Relaxed structures from a DFT study of interstitial H next to interstitial H in ZnSe (F-43m)

They can include metastable forms and reference structures, such as a clean host or a free molecule. Learned potentials proposed many of the starting structures, and made any amorphous part.

A periodic cell (H2Se128Zn128, charge +2), relaxed in HSE06:
258
Lattice="-11.402 11.402 11.402 11.402 -11.402 11.402 11.402 11.402 -11.402" pbc="T T T"
Zn 11.392 8.56 -8.547
Se 9.972 7.129 -7.126
Se 15.673 7.128 -7.123
Se 7.126 9.977 -7.126
Se 12.825 9.975 -7.124
Se 9.968 12.818 -7.123
Zn 11.39 5.71 -5.696
Zn 8.55 8.554 -5.708
Se 4.289 4.285 -4.271
Se 9.975 4.277 -4.274
Se 7.131 7.126 -4.278
Se 12.823 7.126 -4.272
Se 9.979 9.975 -4.277
Se 7.122 12.827 -4.282
Zn 8.554 5.703 -2.858
Zn 5.683 8.531 -2.882
Zn 11.402 8.554 -2.854
Zn 8.559 11.412 -2.884
Zn 5.697 14.259 -2.883
Zn 11.392 2.853 -2.844
Zn 17.086 2.874 -2.819
Zn 14.247 5.705 -2.846
Zn 2.856 17.099 -2.848
Se 7.123 9.973 -1.451
Se 4.221 12.849 -1.473
Se 4.294 1.43 -1.408
Se 9.976 1.422 -1.423
Se 1.427 4.28 -1.419
Se 7.14 4.26 -1.439
Se 12.825 4.274 -1.426
Se 4.268 7.124 -1.427
Se 9.973 7.132 -1.415
Zn 5.588 11.335 -0.157
Zn 5.68 5.637 -0.055
Zn 2.766 8.53 -0.068
Zn 0.004 -0.002 0.01
Zn 5.709 -0.008 0.009
Zn 11.398 -0.001 0.004
Zn 17.097 0.004 0.009
Zn 2.842 2.838 -0.002
Zn 8.554 2.838 0.004
Zn 14.248 2.849 0.003
Zn 19.949 2.85 0.008
Zn 11.404 5.692 -0.002
Zn 8.506 8.532 -0.037
Zn 2.812 14.264 -0.007
Zn -0.007 17.103 0.007
Se 6.89 13.037 1.203
Se 4.281 -1.425 1.434
Se 15.677 -1.424 1.425
Se 21.375 -1.421 1.425
Se 1.425 1.423 1.43
Se 7.13 1.422 1.428
Se 12.826 1.423 1.423
Se 18.528 1.422 1.424
Se 4.267 4.271 1.428
Se 9.976 4.277 1.425
Se 15.688 4.263 1.42
Se 1.412 7.118 1.425
Se 7.126 7.083 1.411
Se 12.865 7.096 1.408
Se 10.052 9.916 1.379
Se 4.202 9.997 1.381
Se 1.403 12.833 1.417
Se 4.229 15.72 1.405
Se 1.409 18.542 1.423
H 7.663 12.137 2.067
Zn 5.232 8.124 2.439
Zn 17.107 -2.845 2.848
Zn 14.25 -0.002 2.849
Zn -0.02 2.831 2.846
Zn 5.691 2.828 2.843
Zn 11.405 2.842 2.849
Zn 2.781 5.635 2.847
Zn -0.031 8.54 2.84
Zn 5.698 -2.847 2.858
Zn 2.848 -0.006 2.853
Zn 8.551 -0.007 2.85
Zn 19.949 -0.003 2.85
Zn 17.106 2.843 2.851
Zn 8.562 5.65 2.886
Zn 14.281 5.678 2.855
Zn 11.495 8.485 2.855
Zn 2.769 11.41 2.864
Zn -0.021 14.262 2.855
Zn 5.582 14.386 2.922
Zn -2.854 17.106 2.852
Zn 2.815 17.139 2.862
Zn 9.227 11.095 3.237
H 6.855 9.281 3.458
Se 15.689 -4.266 4.277
Se 7.125 -1.427 4.274
Se 12.825 -1.428 4.272
Se 4.274 1.42 4.277
Se 9.975 1.423 4.267
Se 15.678 1.421 4.273
Se 1.394 4.246 4.291
Se 7.124 4.251 4.277
Se 12.835 4.267 4.268
Se 18.526 4.272 4.275
Se -1.434 7.121 4.277
Se 4.214 7.073 4.309
Se 10.003 7.109 4.27
Se 1.389 9.975 4.275
Se -1.435 12.831 4.276
Se 4.234 12.839 4.26
Se -4.275 15.679 4.275
Se 1.41 15.686 4.275
Se 7.376 10.151 4.522
Zn 5.688 -5.683 5.716
Zn 11.405 -5.691 5.697
Zn 8.546 -2.85 5.695
Zn 14.248 -2.853 5.691
Zn 2.845 -2.847 5.706
Zn 0.002 0 5.696
Zn 5.702 -0.005 5.699
Zn 11.392 -0.008 5.687
Zn 17.099 -0.005 5.691
Zn 2.854 2.84 5.702
Zn 8.561 2.828 5.71
Zn 14.256 2.842 5.694
Zn -2.851 2.852 5.693
Zn -5.697 5.701 5.696
Zn -0.015 5.701 5.702
Zn 5.727 5.657 5.708
Zn 11.432 5.67 5.715
Zn -2.855 8.557 5.696
Zn 2.792 8.571 5.705
Zn -5.694 11.4 5.701
Zn -0.03 11.414 5.713
Zn -2.857 14.257 5.703
Zn 2.807 14.281 5.723
Zn -5.696 17.105 5.694
Zn 5.545 11.55 5.838
Zn 8.714 8.419 5.871
Se 9.984 -7.117 7.134
Se 7.128 -4.276 7.126
Se 12.826 -4.274 7.125
Se 4.279 -1.428 7.123
Se 9.966 -1.425 7.115
Se 15.671 -1.426 7.12
Se 1.429 1.419 7.126
Se 7.124 1.421 7.125
Se 12.807 1.431 7.105
Se -1.43 4.272 7.129
Se 4.274 4.275 7.126
Se 9.974 4.274 7.123
Se 15.672 4.28 7.116
Se -4.28 7.133 7.118
Se 1.416 7.122 7.129
Se 7.122 7.106 7.144
Se 12.834 7.123 7.128
Se -7.119 9.978 7.128
Se -1.433 9.975 7.13
Se 4.258 9.959 7.131
Se -4.272 12.823 7.125
Se 1.415 12.824 7.13
Se 4.272 15.675 7.126
Se 10.039 9.994 7.178
Se 7.137 12.831 7.155
Zn 14.243 -5.709 8.54
Zn 11.376 -2.86 8.53
Zn 5.702 -2.849 8.55
Zn 2.864 0 8.543
Zn 8.546 -0.005 8.549
Zn 14.214 -0.007 8.505
Zn 5.706 2.846 8.549
Zn 11.395 2.845 8.55
Zn 0.019 2.859 8.534
Zn -2.846 5.724 8.529
Zn -5.699 14.24 8.542
Zn 11.405 -8.545 8.566
Zn 8.547 -5.693 8.557
Zn 2.854 5.705 8.551
Zn 8.562 5.675 8.576
Zn 11.451 8.532 8.601
Zn -5.696 8.554 8.552
Zn -0.008 8.555 8.554
Zn 5.708 8.551 8.576
Zn -8.514 11.394 8.582
Zn -2.855 11.401 8.557
Zn 2.827 11.406 8.57
Zn 8.566 11.393 8.598
Se 12.791 -1.415 9.948
Se 9.984 -9.971 9.986
Se 7.13 -7.123 9.981
Se 4.282 -4.281 9.971
Se 9.972 -4.276 9.978
Se 1.439 -1.432 9.97
Se 7.124 -1.427 9.974
Se -1.411 1.415 9.967
Se 4.282 1.423 9.971
Se 9.967 1.428 9.971
Se -4.292 4.3 9.952
Se 1.43 4.277 9.974
Se 7.122 4.27 9.981
Se 12.813 4.283 9.968
Se -7.13 7.133 9.972
Se -1.427 7.125 9.977
Se 4.276 7.128 9.975
Se 9.976 7.126 9.98
Se -9.956 9.983 9.997
Se -4.275 9.974 9.979
Se 1.419 9.972 9.98
Se 7.126 9.976 9.985
Se 4.271 12.823 9.976
Zn -2.751 2.961 11.29
Zn 5.701 -5.7 11.406
Zn 11.384 -5.711 11.397
Zn 8.542 -2.852 11.399
Zn 2.874 -2.85 11.394
Zn 0.068 0.034 11.372
Zn 5.708 0.001 11.399
Zn 11.374 0 11.395
Zn 8.548 2.847 11.406
Zn 2.879 2.866 11.385
Zn -5.704 5.732 11.397
Zn 0.019 5.72 11.391
Zn 5.707 5.706 11.403
Zn 8.556 8.547 11.413
Zn -8.541 8.552 11.418
Zn -2.848 8.556 11.401
Zn 2.854 8.557 11.403
Se 9.972 -7.13 12.83
Se 7.126 -4.278 12.827
Se 4.284 -1.427 12.825
Se 9.966 -1.425 12.824
Se 1.46 1.429 12.824
Se 7.125 1.425 12.827
Se -1.409 4.286 12.834
Se 4.284 4.282 12.826
Se 9.969 4.278 12.827
Se -4.277 7.13 12.829
Se 1.432 7.131 12.826
Se 7.126 7.129 12.828
Se -1.426 9.974 12.827
Zn 0.096 2.908 14.214
Zn 5.708 2.854 14.249
Zn -2.848 5.724 14.247
Zn 2.875 5.722 14.245
Zn 0.002 8.554 14.248
Zn 8.544 -5.706 14.252
Zn 5.708 -2.853 14.252
Zn 2.882 -0.003 14.257
Zn 8.544 0.002 14.253
Se 4.281 -4.277 15.675
Se 1.44 -1.427 15.684
Se 7.125 -1.425 15.675
Se 4.285 1.428 15.679
Se -4.273 4.285 15.682
Se 1.459 4.304 15.686
Se -1.424 7.126 15.675
Se -1.28 1.534 15.778
Zn 2.873 -2.863 17.115
Zn 2.88 2.863 17.102
Zn 0.118 0.005 17.191
Zn -2.88 2.891 17.15
Se 1.484 1.454 18.577

A periodic cell (H2Se128Zn128), relaxed in HSE06:
258
Lattice="-11.402 11.402 11.402 11.402 -11.402 11.402 11.402 11.402 -11.402" pbc="T T T"
Zn 11.4 8.551 -8.553
Se 9.976 7.126 -7.127
Se 7.126 9.977 -7.128
Se 12.824 9.977 -7.129
Zn 5.701 5.702 -5.7
Zn 11.402 5.702 -5.701
Zn 8.55 8.551 -5.703
Zn 14.248 8.551 -5.705
Zn 5.702 11.403 -5.703
Zn 11.398 11.402 -5.705
Zn 5.703 17.096 -5.692
Se 4.276 4.275 -4.276
Se 9.978 4.279 -4.271
Se 15.678 4.277 -4.275
Se 7.126 7.127 -4.276
Se 12.826 7.127 -4.276
Se 4.278 9.977 -4.279
Se 9.974 9.977 -4.279
Se 7.126 12.827 -4.276
Se 4.273 15.674 -4.271
Zn 17.102 2.85 -2.852
Zn 2.852 5.7 -2.852
Zn 5.701 8.552 -2.851
Zn 11.397 8.551 -2.854
Zn 2.854 11.403 -2.854
Zn 8.551 11.402 -2.851
Zn 5.7 2.853 -2.847
Zn 11.403 2.851 -2.848
Zn 8.55 5.703 -2.849
Zn 14.253 5.704 -2.849
Zn 5.702 14.251 -2.849
Zn 2.849 17.102 -2.848
Se 4.275 1.425 -1.424
Se 9.978 1.426 -1.423
Se 15.679 1.427 -1.423
Se 1.429 4.273 -1.427
Se 7.126 4.277 -1.423
Se 12.827 4.277 -1.425
Se 4.277 7.126 -1.426
Se 9.975 7.127 -1.425
Se 1.432 9.976 -1.431
Se 7.126 9.977 -1.425
Se 12.82 9.978 -1.431
Se 4.276 12.827 -1.425
Se 1.424 15.677 -1.425
Se 4.274 18.528 -1.423
Se 1.422 21.379 -1.422
Zn -0.002 0.001 0.001
Zn 5.701 -0.001 0
Zn 11.402 0 0.001
Zn 17.104 0.001 0.001
Zn 2.852 2.849 0.001
Zn 8.55 2.85 0.001
Zn 14.251 2.85 0
Zn 0.009 5.694 0.003
Zn 5.701 5.702 0.001
Zn 11.398 5.698 -0.001
Zn 17.098 5.698 -0.004
Zn 2.852 8.551 -0.001
Zn 8.551 8.553 0
Zn 14.237 8.55 -0.002
Zn 0.014 11.404 -0.002
Zn 5.701 11.401 0
Zn 2.854 14.256 -0.001
Zn 0.001 17.103 0
Se 4.275 -1.425 1.425
Se 9.977 -1.425 1.425
Se 15.679 -1.425 1.425
Se 21.377 -1.425 1.425
Se 1.425 1.425 1.425
Se 7.126 1.424 1.425
Se 12.827 1.425 1.425
Se 18.528 1.428 1.425
Se -1.423 4.275 1.426
Se 4.277 4.275 1.425
Se 9.974 4.275 1.426
Se 15.675 4.275 1.425
Se 1.432 7.122 1.425
Se 7.126 7.128 1.425
Se 12.82 7.122 1.426
Se -1.391 9.977 1.425
Se 4.275 9.977 1.425
Se 9.976 9.977 1.425
Se 1.432 12.832 1.426
Se 7.126 12.826 1.425
Se -1.423 15.678 1.425
Se 4.278 15.679 1.426
Se 1.425 18.529 1.425
Zn 11.402 -2.85 2.85
Zn 17.104 -2.851 2.85
Zn 2.849 0 2.85
Zn 14.254 0.001 2.849
Zn 19.952 0.001 2.85
Zn 5.701 2.85 2.85
Zn 11.399 2.849 2.85
Zn 8.55 5.702 2.85
Zn 14.243 5.694 2.848
Zn 0.009 14.259 2.848
Zn 5.701 14.252 2.85
Zn 2.852 17.105 2.85
Zn 5.701 -2.849 2.85
Zn 8.551 -0.001 2.85
Zn 0.001 2.85 2.851
Zn 17.102 2.852 2.851
Zn -2.846 5.698 2.855
Zn 2.854 5.698 2.852
Zn 0.013 8.55 2.852
Zn 5.701 8.553 2.85
Zn 11.399 8.551 2.852
Zn -2.815 11.416 2.886
Zn 2.853 11.403 2.852
Zn 8.551 11.401 2.85
Zn -2.851 17.101 2.851
Se 4.276 -4.275 4.275
Se 9.978 -4.276 4.274
Se 7.126 -1.425 4.276
Se 12.83 -1.425 4.273
Se -1.427 1.426 4.274
Se 4.274 1.426 4.274
Se 9.976 1.424 4.275
Se 15.678 1.426 4.275
Se -4.276 4.275 4.279
Se 1.424 4.277 4.276
Se 7.125 4.277 4.274
Se 12.823 4.272 4.278
Se -1.425 7.131 4.277
Se 4.276 7.127 4.276
Se 9.974 7.126 4.277
Se 15.658 7.11 4.295
Se -4.276 9.977 4.311
Se 1.432 9.978 4.281
Se 7.126 9.977 4.276
Se 12.82 9.976 4.281
Se -1.407 12.844 4.295
Se 4.277 12.828 4.277
Se -4.276 15.678 4.279
Se 1.429 15.682 4.278
Zn 8.553 -2.851 5.699
Zn 14.256 -2.85 5.697
Zn 5.699 0.001 5.699
Zn 11.406 0.001 5.697
Zn 14.252 2.85 5.701
Zn -2.851 2.85 5.703
Zn 2.849 2.852 5.699
Zn 8.552 2.853 5.697
Zn -0.002 5.704 5.7
Zn 5.702 5.703 5.699
Zn 11.4 5.7 5.702
Zn -2.849 8.55 5.716
Zn 2.854 8.551 5.705
Zn 8.55 8.552 5.702
Zn 14.242 8.555 5.712
Zn -5.703 11.403 5.715
Zn 0.01 11.399 5.711
Zn 5.701 11.402 5.702
Zn 11.398 11.403 5.705
Zn -2.854 14.26 5.71
Zn 2.852 14.254 5.702
Zn 8.55 14.251 5.699
Zn 5.699 17.1 5.697
Se 7.126 -4.28 7.119
Se 12.832 -4.278 7.121
Se 4.27 -1.425 7.119
Se 9.982 -1.426 7.12
Se 1.419 1.427 7.121
Se 7.125 1.43 7.119
Se 12.828 1.425 7.126
Se -1.426 4.277 7.126
Se 4.274 4.28 7.122
Se 9.976 4.274 7.127
Se -4.277 7.122 7.133
Se 1.425 7.127 7.127
Se 7.126 7.127 7.127
Se 12.821 7.125 7.132
Se -7.132 9.976 7.133
Se -1.42 9.978 7.133
Se 4.278 9.977 7.129
Se 9.974 9.977 7.129
Se -4.276 12.832 7.133
Se 1.43 12.829 7.132
Se 7.126 12.827 7.127
Zn 8.548 -5.708 8.543
Zn 5.699 -2.852 8.537
Zn 11.412 -2.848 8.541
Zn 2.839 -0.003 8.541
Zn 8.553 0.002 8.538
Zn 5.703 2.858 8.542
Zn 11.402 -8.552 8.552
Zn 11.4 2.848 8.553
Zn -0.003 2.852 8.55
Zn -2.85 5.698 8.556
Zn 2.85 5.702 8.551
Zn 8.551 5.702 8.55
Zn -5.703 8.551 8.554
Zn 0.003 8.551 8.556
Zn 5.702 8.551 8.554
Zn 11.398 8.552 8.555
Zn -8.556 11.403 8.556
Zn -2.849 11.403 8.554
Zn 2.854 11.402 8.555
Zn 8.55 11.403 8.553
Se 7.125 -1.425 9.943
Se 9.976 -9.976 9.977
Se 7.126 -7.127 9.975
Se 4.274 -4.271 9.976
Se 9.995 -4.292 9.958
Se -1.427 1.426 9.976
Se 4.256 1.441 9.957
Se 9.978 1.421 9.976
Se -4.276 4.275 9.979
Se 1.421 4.28 9.975
Se 7.126 4.276 9.974
Se -1.426 7.127 9.978
Se 4.276 7.125 9.977
Se 9.975 7.125 9.979
Se -4.276 9.977 9.977
Se 1.428 9.977 9.98
Se 7.126 9.977 9.979
Zn 8.551 -8.55 11.402
Zn 8.587 -2.864 11.366
Zn -0.003 0.001 11.401
Zn 5.664 0.015 11.367
Zn -2.851 2.85 11.403
Zn 2.841 2.857 11.405
Zn 8.556 2.854 11.398
Zn -5.7 5.702 11.403
Zn -0.002 5.703 11.403
Zn 5.701 5.699 11.402
Zn -8.553 8.552 11.403
Zn -2.851 8.553 11.402
Zn 2.852 8.551 11.403
Zn 8.55 8.551 11.403
Se 7.126 -4.294 12.828
H 7.127 -1.797 12.828
Se 4.241 -1.425 12.827
H 7.124 -1.052 12.83
Se 1.418 1.43 12.827
Se 7.126 1.444 12.828
Se -1.428 4.277 12.827
Se 4.273 4.277 12.828
Se -4.276 7.128 12.827
Se 1.425 7.127 12.827
Se 7.126 7.124 12.828
Zn 5.665 -2.865 14.289
Zn 2.836 0.002 14.254
Zn -0.004 2.853 14.254
Zn 5.696 2.854 14.257
Zn -2.852 5.702 14.252
Zn 2.849 5.702 14.253
Se -1.427 1.425 15.678
Se 4.274 1.421 15.68
Se -4.276 4.275 15.676
Se 1.425 4.275 15.678
Se 4.277 7.125 15.676
Zn 2.851 2.848 17.102
Zn 0.001 5.7 17.101
Se 1.424 1.425 18.529
Se -1.424 4.272 18.524

A periodic cell (H2Se128Zn128, charge +2), relaxed in DD-r2SCAN (15.6% exact exchange):
258
Lattice="-11.3277 11.3277 11.3277 11.3277 -11.3277 11.3277 11.3277 11.3277 -11.3277" pbc="T T T"
Zn 11.318 8.505 -8.491
Se 9.908 7.084 -7.08
Se 15.571 7.082 -7.077
Se 7.079 9.914 -7.079
Se 12.742 9.911 -7.078
Se 9.904 12.736 -7.076
Zn 11.316 5.674 -5.659
Zn 8.495 8.5 -5.67
Se 7.085 7.081 -4.25
Se 7.075 12.744 -4.253
Se 9.911 4.249 -4.246
Se 4.261 4.258 -4.242
Se 12.74 7.08 -4.245
Se 9.914 9.911 -4.249
Zn 5.647 8.477 -2.863
Zn 8.503 11.338 -2.865
Zn 5.659 14.167 -2.863
Zn 11.318 2.834 -2.826
Zn 16.976 2.853 -2.803
Zn 8.499 5.666 -2.84
Zn 14.155 5.668 -2.828
Zn 11.329 8.498 -2.837
Zn 2.836 16.989 -2.83
Se 4.194 12.767 -1.462
Se 4.266 1.422 -1.399
Se 9.911 1.413 -1.414
Se 7.094 4.233 -1.429
Se 12.742 4.246 -1.418
Se 1.419 4.254 -1.408
Se 4.242 7.08 -1.416
Se 9.909 7.085 -1.407
Se 7.078 9.909 -1.441
Zn 5.555 11.264 -0.154
Zn 5.644 5.601 -0.054
Zn 2.751 8.478 -0.065
Zn 0.004 -0.001 0.01
Zn 5.672 -0.006 0.009
Zn 11.324 0 0.004
Zn 16.986 0.004 0.01
Zn 2.824 2.821 -0.001
Zn 8.498 2.82 0.004
Zn 14.155 2.831 0.003
Zn 19.819 2.833 0.008
Zn 11.331 5.655 -0.003
Zn 8.453 8.477 -0.038
Zn 2.794 14.172 -0.007
Zn -0.007 16.993 0.007
Se 6.855 12.946 1.204
Se 4.253 -1.415 1.424
Se 9.911 -1.418 1.416
Se 15.575 -1.414 1.416
Se 21.236 -1.411 1.416
Se 1.416 1.415 1.421
Se 7.083 1.414 1.419
Se 12.743 1.414 1.414
Se 18.408 1.414 1.415
Se -1.42 4.246 1.419
Se 4.24 4.245 1.42
Se 9.911 4.25 1.416
Se 15.585 4.236 1.41
Se 7.082 7.038 1.402
Se 1.405 7.074 1.418
Se 12.781 7.051 1.399
Se 4.179 9.936 1.376
Se 9.981 9.854 1.369
Se 1.394 12.751 1.408
Se 4.203 15.617 1.396
Se 1.4 18.422 1.414
H 7.617 12.041 2.065
Zn 5.202 8.074 2.426
Zn 5.661 -2.828 2.839
Zn 11.329 -2.828 2.828
Zn 16.995 -2.825 2.83
Zn 2.829 -0.005 2.835
Zn 8.495 -0.006 2.832
Zn 14.157 -0.001 2.831
Zn 19.819 -0.002 2.832
Zn -0.019 2.814 2.828
Zn 5.655 2.81 2.825
Zn 11.331 2.824 2.831
Zn 16.995 2.825 2.833
Zn 2.765 5.601 2.831
Zn 14.187 5.643 2.836
Zn 11.418 8.432 2.835
Zn -0.031 8.486 2.823
Zn 2.75 11.337 2.845
Zn -0.021 14.17 2.837
Zn -2.835 16.996 2.834
Zn 2.797 17.027 2.843
Zn 8.507 5.614 2.866
Zn 5.549 14.29 2.903
Zn 9.154 11.024 3.215
H 6.809 9.204 3.416
Se 9.913 -4.247 4.247
Se 7.079 -1.417 4.247
Se 12.742 -1.417 4.244
Se 4.246 1.412 4.249
Se 9.91 1.415 4.24
Se 15.575 1.413 4.245
Se 7.077 4.225 4.25
Se 12.751 4.242 4.24
Se 18.405 4.245 4.248
Se -1.425 7.076 4.25
Se 9.935 7.065 4.241
Se 1.381 9.911 4.248
Se -1.425 12.748 4.248
Se 4.206 12.756 4.232
Se -4.247 15.578 4.247
Se 1.401 15.585 4.246
Se 15.587 -4.237 4.25
Se 1.386 4.221 4.264
Se 4.191 7.031 4.285
Se 7.312 10.077 4.482
Zn 11.331 -5.653 5.661
Zn 5.652 -5.645 5.679
Zn 2.827 -2.828 5.668
Zn 8.49 -2.83 5.659
Zn 14.155 -2.833 5.654
Zn 0.002 0 5.659
Zn 5.665 -0.004 5.662
Zn 11.318 -0.006 5.651
Zn 16.987 -0.003 5.654
Zn -2.833 2.834 5.656
Zn 2.835 2.822 5.665
Zn 8.505 2.811 5.673
Zn 14.162 2.826 5.657
Zn 5.689 5.621 5.673
Zn 11.356 5.636 5.677
Zn -5.66 5.665 5.659
Zn -0.016 5.664 5.666
Zn -2.836 8.501 5.66
Zn 2.773 8.515 5.67
Zn -5.657 11.327 5.664
Zn -0.03 11.34 5.676
Zn -2.838 14.165 5.666
Zn 2.789 14.188 5.685
Zn -5.658 16.995 5.658
Zn 8.653 8.366 5.83
Zn 5.506 11.47 5.796
Se 9.919 -7.069 7.089
Se 7.082 -4.247 7.08
Se 12.743 -4.245 7.08
Se 4.251 -1.419 7.077
Se 9.902 -1.414 7.07
Se 15.569 -1.416 7.075
Se 1.419 1.41 7.08
Se 7.077 1.413 7.079
Se 12.724 1.423 7.059
Se -1.422 4.244 7.084
Se 4.245 4.248 7.081
Se 9.909 4.248 7.076
Se 15.57 4.253 7.07
Se -4.252 7.086 7.072
Se 1.406 7.075 7.084
Se 7.074 7.061 7.099
Se 12.749 7.079 7.081
Se -7.074 9.914 7.081
Se -1.423 9.91 7.084
Se 4.229 9.893 7.087
Se 9.971 9.93 7.129
Se -4.245 12.741 7.078
Se 1.407 12.741 7.083
Se 7.089 12.745 7.105
Se 4.245 15.573 7.079
Zn 11.331 -8.487 8.511
Zn 8.492 -5.655 8.503
Zn 14.151 -5.67 8.486
Zn 5.665 -2.83 8.494
Zn 11.303 -2.84 8.476
Zn 2.845 0 8.487
Zn 8.49 -0.004 8.494
Zn 14.122 -0.006 8.451
Zn 0.018 2.841 8.479
Zn 5.669 2.828 8.494
Zn 11.32 2.828 8.494
Zn 8.506 5.639 8.521
Zn -2.829 5.686 8.475
Zn 2.834 5.668 8.497
Zn -5.659 8.499 8.496
Zn -0.009 8.499 8.499
Zn 5.67 8.496 8.521
Zn 11.375 8.479 8.543
Zn -8.459 11.321 8.526
Zn -2.836 11.328 8.501
Zn 2.809 11.332 8.515
Zn 8.51 11.32 8.541
Zn -5.662 14.148 8.487
Se 9.918 -9.905 9.921
Se 7.084 -7.077 9.915
Se 4.255 -4.253 9.905
Se 9.908 -4.246 9.914
Se 1.429 -1.422 9.905
Se 7.078 -1.417 9.91
Se 12.709 -1.404 9.885
Se -1.402 1.406 9.902
Se 4.254 1.414 9.907
Se 9.901 1.42 9.906
Se 1.419 4.249 9.91
Se 7.075 4.243 9.917
Se -4.264 4.27 9.89
Se 12.729 4.257 9.903
Se -7.084 7.087 9.907
Se -1.419 7.079 9.913
Se 4.247 7.082 9.912
Se 9.91 7.081 9.914
Se -9.892 9.92 9.932
Se -4.248 9.91 9.915
Se 1.409 9.907 9.916
Se 7.079 9.911 9.92
Se 4.244 12.74 9.911
Zn -2.731 2.939 11.22
Zn 5.665 -5.662 11.331
Zn 11.312 -5.672 11.324
Zn 2.856 -2.831 11.32
Zn 8.486 -2.832 11.326
Zn 0.067 0.034 11.299
Zn 5.67 0.002 11.325
Zn 11.3 0.001 11.321
Zn 2.859 2.847 11.312
Zn 8.492 2.83 11.332
Zn -5.667 5.695 11.323
Zn 0.018 5.684 11.318
Zn 5.67 5.669 11.33
Zn -8.486 8.497 11.343
Zn -2.83 8.501 11.327
Zn 2.835 8.502 11.33
Zn 8.5 8.493 11.339
Se 7.08 -4.25 12.743
Se 4.256 -1.418 12.742
Se 9.902 -1.415 12.741
Se 1.448 1.419 12.741
Se 7.079 1.416 12.744
Se 4.255 4.254 12.743
Se 9.904 4.252 12.743
Se -4.25 7.084 12.745
Se 1.422 7.085 12.744
Se 7.08 7.083 12.744
Se -1.4 4.259 12.752
Zn 0.095 2.89 14.123
Zn 8.488 -5.668 14.159
Zn 5.671 -2.834 14.159
Zn 2.863 -0.002 14.164
Zn 8.489 0.002 14.16
Zn 5.671 2.836 14.157
Zn -2.829 5.688 14.155
Zn 2.857 5.686 14.154
Se 4.252 -4.248 15.573
Se 1.429 -1.415 15.58
Se 7.079 -1.415 15.573
Se 4.257 1.42 15.578
Se -4.245 4.258 15.58
Se 1.449 4.277 15.585
Se -1.278 1.525 15.672
Zn 2.853 -2.842 17.003
Zn 2.861 2.846 16.992
Zn -2.861 2.873 17.039
Zn 0.114 0.008 17.077
Se 1.473 1.445 18.455
